Relaxed surfaces of FeMn2S3 (P4/nmm)

Miller indices refer to the conventional cell with roughly a = 3.5 Å, c = 15.0 Å. A slab's termination, or an adsorbate's site, needn't be the most stable one. Unless it was free, the lattice is the bulk crystal's, which may come from another functional.

A (001) slab (2 Fe, 4 Mn and 6 S atoms, net moment 0.1 μB), relaxed in PBEsol with the first 4 atoms held:
12
Lattice="3.4163 0 0 0 3.4163 0 0 0 27.6343" pbc="T T F"
S 0.854 0.854 12.139
Mn 2.562 2.562 12.686
Mn 0.854 0.854 14.395
S 2.562 2.562 14.982
S 0.854 0.854 7.132
Fe 2.562 0.854 8.411
Fe 0.854 2.562 8.411
S 2.562 2.562 9.681
S 0.854 0.854 17.669
Mn 2.562 2.562 18.279
Mn 0.854 0.854 19.931
S 2.562 2.562 20.549
